Relaxed structures: Pnma IrGe(011) on P21/c MoO2(100)

2 cells of IrGe(011) on 3 of MoO2(100), with [100] along [001]; the film is strained by +1.5% and +1.4% in the plane and −1.2% along its normal. The learned potential PET-MAD placed the film on the substrate, for up to three pairs of terminations. DFT then relaxed up to 6 Å on each side of the interface, with the rest of the substrate held and the rest of the film rigid, and the same atoms of each slab alone.

The interface (32 Ge, 32 Ir, 36 Mo and 72 O atoms), relaxed in r2SCAN+rVV10:
172
Lattice="0 5.6361 0 -14.5955 0 0 0 0 40.32" pbc="T T F"
O -13.486 2.232 7.388
O -8.62 2.232 7.388
O -3.755 2.232 7.388
O -13.269 5.053 7.389
O -8.404 5.053 7.389
O -3.539 5.053 7.389
Mo -14.432 0.651 8.134
Mo -9.567 0.651 8.134
Mo -4.702 0.651 8.134
Mo -12.32 3.469 8.133
Mo -7.455 3.469 8.133
Mo -2.59 3.469 8.133
O -11.071 1.947 8.6
O -6.206 1.947 8.6
O -1.341 1.947 8.6
O -10.821 4.765 8.597
O -5.956 4.765 8.597
O -1.091 4.765 8.597
O -13.52 1.069 9.749
O -8.655 1.069 9.749
O -3.79 1.069 9.749
O -13.237 3.888 9.746
O -8.372 3.888 9.746
O -3.507 3.888 9.746
Mo -12.087 2.322 10.308
Mo -7.222 2.322 10.308
Mo -2.357 2.322 10.308
Mo -9.805 5.139 10.305
Mo -4.939 5.139 10.305
Mo -0.074 5.139 10.305
O -11.189 0.657 11.065
O -6.324 0.657 11.065
O -1.459 0.657 11.065
O -10.701 3.472 11.064
O -5.836 3.472 11.064
O -0.971 3.472 11.064
O -13.121 2.28 12.096
O -8.256 2.28 12.096
O -3.39 2.28 12.096
O -13.636 5.097 12.096
O -8.771 5.097 12.096
O -3.906 5.097 12.096
Mo -12.201 0.596 12.889
Mo -7.336 0.596 12.889
Mo -2.471 0.596 12.889
Mo -14.557 3.414 12.889
Mo -9.692 3.414 12.889
Mo -4.827 3.414 12.889
O -10.796 1.85 13.454
O -5.931 1.85 13.454
O -1.065 1.85 13.454
O -11.097 4.668 13.454
O -6.232 4.668 13.454
O -1.367 4.668 13.454
O -13.228 1.037 14.527
O -8.363 1.037 14.527
O -3.498 1.037 14.527
O -13.53 3.855 14.527
O -8.665 3.855 14.527
O -3.8 3.855 14.527
Mo -9.768 2.291 15.091
Mo -4.903 2.291 15.091
Mo -0.038 2.291 15.091
Mo -12.125 5.109 15.091
Mo -7.26 5.109 15.091
Mo -2.395 5.109 15.091
O -10.682 0.596 15.848
O -5.801 0.582 15.838
O -0.946 0.589 15.839
O -6.349 3.411 15.841
O -11.206 3.418 15.859
O -1.483 3.414 15.852
O -3.908 2.246 16.911
O -13.642 2.254 16.912
O -8.771 2.259 16.889
O -13.101 5.074 16.905
O -8.243 5.071 16.904
O -3.376 5.089 16.908
Mo -14.557 0.56 17.644
Mo -9.678 0.572 17.659
Mo -4.835 0.552 17.676
Mo -12.208 3.381 17.686
Mo -7.338 3.368 17.66
Mo -2.488 3.364 17.688
O -6.257 1.767 18.13
O -11.101 1.81 18.218
O -1.414 1.754 18.198
O -10.765 4.631 18.223
O -5.892 4.607 18.182
O -1.022 4.598 18.196
O -13.542 0.983 19.309
O -8.67 1.012 19.314
O -13.219 3.816 19.329
O -8.338 3.799 19.309
O -3.455 3.799 19.313
O -3.865 0.961 19.394
Mo -2.401 2.172 19.839
Mo -12.141 2.205 19.851
Mo -7.23 2.219 19.888
Mo -9.824 5.126 19.871
Mo -0.092 5.091 19.85
Mo -5.044 5.007 19.96
O -5.78 3.266 20.314
O -1.407 0.55 20.486
O -11.096 0.642 20.481
O -0.919 3.348 20.462
O -10.855 3.535 20.547
O -6.365 0.496 20.567
Ge -4.041 4.016 22.215
Ge -7.782 3.283 22.251
Ge -0.49 3.253 22.262
Ge -11.335 3.934 22.311
Ir -13.496 5.073 22.878
Ir -12.971 2.223 22.959
Ir -2.608 2.201 23.02
Ir -6.17 5.123 22.956
Ir -9.822 2.157 23.148
Ir -9.285 5.003 23.156
Ir -1.999 5.028 23.194
Ir -5.641 2.331 23.286
Ge -11.438 0.5 23.894
Ge -0.441 1.128 23.902
Ge -4.117 0.484 23.985
Ge -7.721 1.143 23.974
Ge -13.197 3.889 25.035
Ge -2.245 3.444 25.105
Ge -5.869 4.009 25.095
Ge -9.494 3.394 25.153
Ir -11.56 2.235 25.918
Ir -4.255 2.255 25.931
Ir -0.595 5.075 25.943
Ir -7.919 5.107 25.971
Ir -0.209 2.237 26.12
Ir -11.173 5.061 26.116
Ir -7.469 2.287 26.192
Ir -3.875 5.077 26.238
Ge -13.191 0.546 27.049
Ge -9.561 1.139 27.047
Ge -5.912 0.565 27.077
Ge -2.259 1.157 27.052
Ge -11.322 3.329 28.137
Ge -4.024 3.329 28.137
Ge -7.672 3.98 28.128
Ge -0.374 3.98 28.128
Ir -13.376 2.268 29.006
Ir -6.079 2.268 29.006
Ir -9.725 5.041 28.998
Ir -2.427 5.041 28.998
Ir -9.3 2.232 29.237
Ir -2.002 2.232 29.237
Ir -12.948 5.072 29.24
Ir -5.65 5.072 29.24
Ge -7.697 0.555 30.077
Ge -0.399 0.555 30.077
Ge -11.345 1.115 30.082
Ge -4.048 1.115 30.082
Ge -13.065 3.359 31.228
Ge -5.767 3.359 31.228
Ge -9.418 3.954 31.221
Ge -2.121 3.954 31.221
Ir -7.867 2.193 32.033
Ir -0.569 2.193 32.033
Ir -11.514 5.117 32.041
Ir -4.216 5.117 32.041
Ir -10.983 2.261 32.2
Ir -3.685 2.261 32.2
Ir -7.338 5.048 32.198
Ir -0.04 5.048 32.198
Ge -9.433 0.458 32.91
Ge -2.136 0.458 32.91
Ge -13.087 1.218 32.907
Ge -5.789 1.218 32.907

The strained slab of Pnma IrGe(011) alone (32 Ge and 32 Ir atoms), relaxed in r2SCAN+rVV10:
64
Lattice="0 5.6361 0 -14.5955 0 0 0 0 24" pbc="T T F"
Ge -7.548 3.286 6.701
Ge -0.251 3.286 6.701
Ge -11.198 3.965 6.7
Ge -3.9 3.965 6.7
Ir -9.627 2.179 7.367
Ir -2.33 2.179 7.367
Ir -13.275 5.071 7.368
Ir -5.978 5.071 7.368
Ir -12.78 2.264 7.547
Ir -5.482 2.264 7.547
Ir -9.132 4.987 7.545
Ir -1.834 4.987 7.545
Ge -7.562 1.091 8.348
Ge -0.264 1.091 8.347
Ge -11.21 0.523 8.351
Ge -3.912 0.523 8.351
Ge -9.378 3.338 9.49
Ge -2.08 3.338 9.49
Ge -13.025 3.914 9.491
Ge -5.727 3.914 9.491
Ir -11.423 2.217 10.36
Ir -4.125 2.218 10.36
Ir -7.775 5.035 10.357
Ir -0.477 5.035 10.356
Ir -7.345 2.213 10.568
Ir -0.048 2.213 10.568
Ir -10.997 5.038 10.573
Ir -3.699 5.038 10.572
Ge -13.05 0.502 11.458
Ge -5.752 0.502 11.458
Ge -9.401 1.115 11.454
Ge -2.103 1.115 11.454
Ge -11.151 3.299 12.546
Ge -3.853 3.299 12.546
Ge -7.501 3.949 12.537
Ge -0.204 3.949 12.537
Ir -13.206 2.238 13.415
Ir -5.908 2.238 13.415
Ir -9.554 5.011 13.407
Ir -2.257 5.011 13.407
Ir -9.13 2.201 13.646
Ir -1.832 2.201 13.646
Ir -12.777 5.041 13.649
Ir -5.48 5.041 13.649
Ge -7.526 0.524 14.486
Ge -0.228 0.524 14.486
Ge -11.175 1.084 14.491
Ge -3.877 1.084 14.491
Ge -12.894 3.328 15.637
Ge -5.597 3.328 15.637
Ge -9.248 3.924 15.631
Ge -1.95 3.924 15.631
Ir -7.696 2.162 16.442
Ir -0.399 2.162 16.442
Ir -11.343 5.087 16.45
Ir -4.045 5.087 16.45
Ir -10.812 2.23 16.609
Ir -3.515 2.23 16.609
Ir -14.465 5.018 16.608
Ir -7.167 5.018 16.608
Ge -9.263 0.427 17.319
Ge -1.965 0.427 17.319
Ge -12.916 1.187 17.317
Ge -5.618 1.187 17.317
